Relaxed point defects in WS2 (R3m)

Each is one defect in a periodic cell, named by the atoms that it adds and removes. Nearby atoms may have rearranged, and its site needn't be the most stable one. Unless it was free, the lattice is the bulk crystal's, which may come from another functional.

One interstitial S atom (S65W32, charge +1, atomic moments summing to 0.9 μB), relaxed in r2SCAN+rVV10:
97
Lattice="-12.6871 0 0 -6.3435 -10.9873 0 -6.3435 -3.6624 12.4758" pbc="T T T"
W -15.859 -10.998 0.138
W -17.447 -8.251 0.145
W -14.272 -8.251 0.144
W -11.103 -8.249 0.133
W -7.929 -8.248 0.135
W -9.516 -5.502 0.117
W -11.101 -2.759 0.145
W -7.931 -2.759 0.144
W -19.017 -10.984 0.193
W -12.701 -10.986 0.19
W -9.516 -10.993 0.199
W -15.86 -5.536 0.236
W -12.686 -5.502 0.155
W -6.346 -5.502 0.155
W -4.776 -2.745 0.249
W -14.255 -2.745 0.251
S -15.858 -9.171 1.69
S -12.687 -9.142 1.704
S -9.516 -9.136 1.702
S -6.342 -9.139 1.707
S -14.242 -6.448 1.729
S -11.086 -6.42 1.68
S -7.944 -6.419 1.681
S -4.787 -6.448 1.73
S -12.645 -3.688 1.736
S -9.515 -3.682 1.681
S -6.384 -3.687 1.734
S -11.075 -0.931 1.707
S -7.953 -0.931 1.706
S -3.172 -3.685 1.804
S -4.772 -0.892 1.769
S -1.57 -0.892 1.771
S -11.157 -8.296 4.535
S -7.868 -8.297 4.534
S -9.514 -5.477 4.504
S -19.006 -11 4.628
S -15.856 -10.97 4.64
S -12.706 -11 4.628
S -9.513 -11.02 4.615
S -17.415 -8.26 4.638
S -14.296 -8.26 4.639
S -15.855 -5.511 4.642
S -12.74 -5.512 4.573
S -6.284 -5.514 4.569
S -14.275 -2.753 4.64
S -4.75 -2.753 4.639
S -11.111 -2.694 4.576
S -7.915 -2.692 4.574
W -9.514 -7.39 5.991
W -11.107 -10.087 6.146
W -7.921 -10.087 6.145
W -12.682 -7.337 6.141
W -6.345 -7.337 6.139
W -11.146 -4.556 6.06
W -7.881 -4.556 6.054
W -17.443 -10.079 6.2
W -14.271 -10.08 6.2
W -15.857 -7.332 6.204
W -14.274 -4.593 6.18
W -4.754 -4.593 6.178
W -12.68 -1.835 6.18
W -9.514 -1.835 6.16
W -6.347 -1.835 6.178
W -3.17 -1.842 6.189
S -9.51 -5.52 7.417
S -11.051 -8.233 7.649
S -7.973 -8.235 7.648
S -19.044 -10.992 7.746
S -12.669 -10.993 7.747
S -9.513 -10.979 7.726
S -17.469 -8.236 7.749
S -14.244 -8.237 7.749
S -12.648 -5.5 7.697
S -6.378 -5.499 7.694
S -14.263 -2.759 7.75
S -11.088 -2.785 7.705
S -7.938 -2.787 7.703
S -4.762 -2.759 7.748
S -15.856 -11.011 7.753
S -15.857 -5.495 7.759
S -9.499 -6.051 9.26
S -17.459 -10.078 11.043
S -14.259 -10.079 11.044
S -15.859 -7.324 11.042
S -15.858 -12.857 11.065
S -22.202 -12.824 11.052
S -19.033 -12.842 11.063
S -12.685 -12.841 11.064
S -20.635 -10.064 11.086
S -11.083 -10.065 11.085
S -19.068 -7.317 11.091
S -12.649 -7.318 11.09
S -17.46 -4.584 11.066
S -14.257 -4.585 11.064
S -11.125 -4.583 11.151
S -7.902 -4.582 11.156
S -9.514 -7.355 11.273

One interstitial S atom (S33W16, charge +1, atomic moments summing to 0.8 μB), loosely relaxed in HSE06:
49
Lattice="6.3435 -3.6624 -6.2379 0 7.3249 -6.2379 6.3435 3.6624 6.2379" pbc="T T T"
W 6.364 3.679 -12.439
S 4.761 0.931 -7.751
S 7.929 0.992 -7.776
S 3.168 3.665 -7.772
S 4.812 6.381 -7.823
S 6.389 3.687 -7.723
S 7.94 6.419 -7.659
S 11.083 6.425 -7.654
S 9.507 3.622 -7.533
W 7.843 -0.871 -6.326
W 4.746 -0.912 -6.216
W 3.171 1.843 -6.221
W 6.346 1.847 -6.199
W 1.578 4.583 -6.229
W 4.763 4.58 -6.233
W 6.323 7.342 -6.206
W 9.516 1.778 -6.133
W 7.906 4.592 -6.1
W 11.119 4.591 -6.101
W 9.512 7.345 -6.134
S 6.364 -1.802 -4.694
S 4.746 0.925 -4.673
S 7.892 0.868 -4.661
S 3.171 3.678 -4.687
S 1.635 6.423 -4.717
S 4.711 6.417 -4.723
S 9.513 3.635 -4.569
S 6.293 3.663 -4.626
S 7.891 6.457 -4.598
S 11.134 6.455 -4.598
S 3.242 8.654 -3.179
S 6.411 1.812 -1.575
S 12.622 1.813 -1.567
S 3.17 1.862 -1.615
S 7.873 10.045 -1.581
S 9.517 1.811 -1.5
S 7.924 4.596 -1.515
S 4.756 4.658 -1.543
S 6.295 7.353 -1.484
W 3.174 -0.061 -0.12
W 4.848 2.791 -0.097
W 7.942 2.75 0.017
W 6.34 5.511 0.037
S 3.177 1.875 1.196
S 6.325 1.863 1.535
S 9.514 1.878 1.599
S 4.796 4.528 1.573
S 7.938 4.587 1.563
S 6.389 7.326 1.612

One interstitial S atom (S33W16), loosely relaxed in HSE06:
49
Lattice="6.3435 -3.6624 -6.2379 0 7.3249 -6.2379 6.3435 3.6624 6.2379" pbc="T T T"
W 6.379 3.676 -12.399
S 7.929 1.006 -7.808
S 4.832 6.361 -7.807
S 4.756 0.915 -7.75
S 3.171 3.661 -7.749
S 6.386 3.687 -7.717
S 9.515 3.634 -7.61
S 7.902 6.425 -7.608
S 11.131 6.426 -7.6
W 7.856 -0.874 -6.375
W 3.173 7.237 -6.37
W 4.749 -0.928 -6.212
W 3.172 1.829 -6.215
W 6.348 1.836 -6.21
W 9.516 1.794 -6.166
W 1.578 4.574 -6.207
W 4.767 4.574 -6.208
W 6.31 7.338 -6.165
W 7.924 4.571 -6.104
W 11.107 4.571 -6.102
W 9.515 7.332 -6.103
S 6.394 -1.778 -4.699
S 7.91 0.847 -4.698
S 4.756 0.913 -4.675
S 3.173 3.66 -4.67
S 1.658 6.423 -4.693
S 4.688 6.423 -4.695
S 6.31 3.64 -4.624
S 9.515 3.613 -4.575
S 7.887 6.432 -4.576
S 11.143 6.433 -4.573
S 3.17 1.83 -1.648
S 6.42 1.786 -1.571
S 12.611 1.786 -1.567
S 4.758 4.669 -1.571
S 7.855 10.024 -1.566
S 9.516 1.778 -1.485
S 7.931 4.579 -1.513
S 6.3 7.351 -1.478
W 4.832 2.788 -0.14
W 7.939 2.734 0.024
W 6.34 5.498 0.028
S 3.173 1.834 1.151
S 6.293 1.883 1.536
S 4.778 4.508 1.539
S 9.515 1.871 1.614
S 7.931 4.575 1.562
S 6.378 7.301 1.615
S 3.191 1.845 3.012

One interstitial S atom (S33W16, charge -2), loosely relaxed in HSE06:
49
Lattice="6.3435 -3.6624 -6.2379 0 7.3249 -6.2379 6.3435 3.6624 6.2379" pbc="T T T"
S 7.938 4.56 -9.435
S 4.784 0.968 -7.791
S 7.932 1.001 -7.756
S 3.235 3.655 -7.792
S 4.828 6.369 -7.758
S 11.036 6.369 -7.754
S 6.374 3.676 -7.616
S 9.49 3.676 -7.614
S 7.931 6.381 -7.615
W 3.177 1.833 -6.245
W 6.331 1.824 -6.155
W 9.532 1.824 -6.153
W 4.752 4.565 -6.157
W 11.111 4.564 -6.154
W 6.346 7.336 -6.157
W 9.517 7.336 -6.156
W 7.932 4.572 -6.038
S 6.35 -1.828 -4.803
S 1.589 6.415 -4.796
S 7.931 0.839 -4.669
S 4.729 0.865 -4.691
S 3.113 3.667 -4.699
S 4.69 6.447 -4.676
S 11.171 6.447 -4.674
S 6.293 3.629 -4.557
S 9.569 3.628 -4.555
S 7.931 6.473 -4.561
S 3.186 1.841 -1.639
S 6.375 1.782 -1.553
S 9.486 1.782 -1.553
S 4.734 4.63 -1.552
S 6.282 7.317 -1.552
S 7.93 4.58 -1.542
W 3.168 -0.004 -0.088
W 1.588 2.747 -0.088
W 4.775 2.755 -0.09
W 11.085 2.756 -0.089
W 7.932 8.223 -0.099
W 7.931 2.741 -0.01
W 6.342 5.495 -0.006
S 3.165 1.831 1.435
S 6.317 1.881 1.544
S 9.545 1.881 1.545
S 4.79 4.526 1.548
S 7.931 4.577 1.526
S 6.408 7.329 1.541
S 7.93 2.73 4.591
S 6.331 5.504 4.602
W 6.352 3.659 6.153

One interstitial S atom (S33W16, charge +2), loosely relaxed in HSE06:
49
Lattice="6.3435 -3.6624 -6.2379 0 7.3249 -6.2379 6.3435 3.6624 6.2379" pbc="T T T"
W 6.337 3.653 -12.437
S 8.611 4.977 -8.856
S 7.89 0.905 -7.767
S 4.728 6.378 -7.773
S 4.73 0.91 -7.74
S 3.15 3.645 -7.746
S 6.27 3.619 -7.723
S 11.103 6.411 -7.725
W 7.885 -0.92 -6.252
W 3.147 7.287 -6.254
W 4.734 -0.917 -6.201
W 3.153 1.822 -6.193
W 6.319 1.81 -6.194
W 9.489 1.759 -6.194
W 1.578 4.562 -6.203
W 4.726 4.564 -6.196
W 7.926 4.571 -6.241
W 11.13 4.595 -6.166
W 6.266 7.332 -6.2
W 9.546 7.339 -6.168
S 6.322 -1.826 -4.677
S 7.894 0.879 -4.655
S 9.494 3.642 -4.679
S 6.347 3.666 -4.678
S 1.583 6.388 -4.676
S 4.71 6.394 -4.657
S 7.898 6.401 -4.681
S 4.735 0.91 -4.648
S 3.155 3.65 -4.649
S 11.107 6.414 -4.614
S 3.151 1.821 -1.551
S 6.34 1.835 -1.53
S 9.514 1.838 -1.5
S 12.645 1.814 -1.525
S 4.756 4.575 -1.527
S 7.914 4.574 -1.499
S 6.345 7.323 -1.498
S 7.894 10.046 -1.529
S 7.916 -0.74 -1.442
S 3.322 7.219 -1.449
W 7.919 2.735 0.037
W 4.773 2.753 -0.016
W 6.327 5.487 0.039
S 3.166 1.83 1.429
S 6.315 1.834 1.572
S 9.502 1.849 1.601
S 4.748 4.548 1.574
S 7.908 4.566 1.58
S 6.352 7.308 1.602
